Relaxed structures: In0.1875Ga0.8125As0.3125Sb0.6875/In0.1875Al0.8125As0.125Sb0.875 on InAs(001)

Each layer is strained to the substrate's lattice, and an alloy is one quasirandom cell.

A superlattice of the two layers (Al20As10Ga20In8Sb38), relaxed in r2SCAN:
96
Lattice="8.6069 0 0 0 8.6069 0 0 0 36.7622" pbc="T T T"
Ga 4.287 0.099 0.635
Ga 4.321 4.192 0.589
Ga 8.573 4.258 0.711
In 0.03 0.035 0.753
Sb 2.197 4.248 2.183
Sb 6.395 4.258 2.214
Sb 6.334 0.043 2.273
Sb 2.284 0.044 2.352
Ga 2.219 6.4 3.736
Ga 6.384 6.449 3.7
Ga 6.327 2.157 3.826
Ga 2.281 2.198 3.891
Sb 8.569 2.22 5.241
Sb 8.584 6.385 5.169
As 4.346 2.153 5.326
Sb 4.324 6.453 5.327
Ga 4.412 4.202 6.721
Ga 4.331 0.102 6.802
Ga 8.468 4.32 6.798
In 8.584 8.588 6.885
Sb 2.175 4.232 8.126
As 2.277 0.091 8.226
As 6.398 4.308 8.219
As 6.331 8.605 8.314
Ga 2.197 2.095 9.644
Ga 6.415 2.181 9.588
Ga 6.322 6.432 9.661
In 2.283 6.523 9.721
Sb 8.599 2.216 11.079
Sb 4.32 2.161 11.198
Sb 8.505 6.382 11.18
As 4.414 6.462 11.262
Ga 0.001 4.26 12.746
Ga 4.319 4.401 12.654
Ga 4.367 8.526 12.662
In 8.572 0.039 12.778
Sb 6.418 4.29 14.248
Sb 2.204 4.318 14.257
Sb 2.289 8.599 14.291
Sb 6.338 0.009 14.384
Ga 2.322 2.148 15.829
Ga 6.435 6.417 15.807
Ga 2.185 6.466 15.821
Ga 6.311 2.186 15.856
Sb 0.008 2.204 17.199
Sb 8.601 6.417 17.309
As 4.322 2.141 17.362
Sb 4.323 6.463 17.378
Al 4.308 4.19 18.758
Al 0.008 4.262 18.834
Al 4.399 0.112 18.861
In 8.513 0.061 18.974
Sb 2.188 4.253 20.343
Sb 6.428 4.269 20.338
Sb 2.274 0.054 20.468
As 6.312 0.066 20.469
Al 6.404 6.538 21.775
Al 6.336 2.107 21.924
Al 2.184 6.42 21.869
Al 2.272 2.196 22.024
Sb 8.575 6.387 23.329
As 4.329 2.238 23.416
Sb 8.585 2.216 23.389
Sb 4.323 6.374 23.405
Al 4.322 4.201 24.933
In 4.305 0.085 24.97
Al 8.59 4.311 25.003
In 0.003 8.589 25.028
Sb 2.18 4.291 26.547
Sb 6.428 4.29 26.552
Sb 2.168 0.006 26.74
Sb 6.444 0.004 26.739
Al 2.168 2.189 28.211
Al 6.442 2.198 28.19
Al 2.183 6.414 28.199
Al 6.43 6.4 28.179
Sb 8.594 2.243 29.715
Sb 8.596 6.365 29.723
Sb 4.322 2.139 29.784
Sb 4.323 6.467 29.785
Al 4.312 4.306 31.295
In 8.511 0.017 31.392
Al 8.595 4.288 31.366
Al 4.402 8.604 31.395
Sb 2.241 0.01 32.946
Sb 2.187 4.28 32.864
Sb 6.414 4.293 32.888
As 6.344 0.018 32.951
Al 6.414 6.548 34.335
Al 6.317 2.069 34.398
Al 2.161 6.424 34.415
Al 2.285 2.17 34.48
Sb 8.588 2.214 35.819
As 4.318 2.133 35.916
Sb 8.575 6.386 35.892
Sb 4.307 6.463 35.947
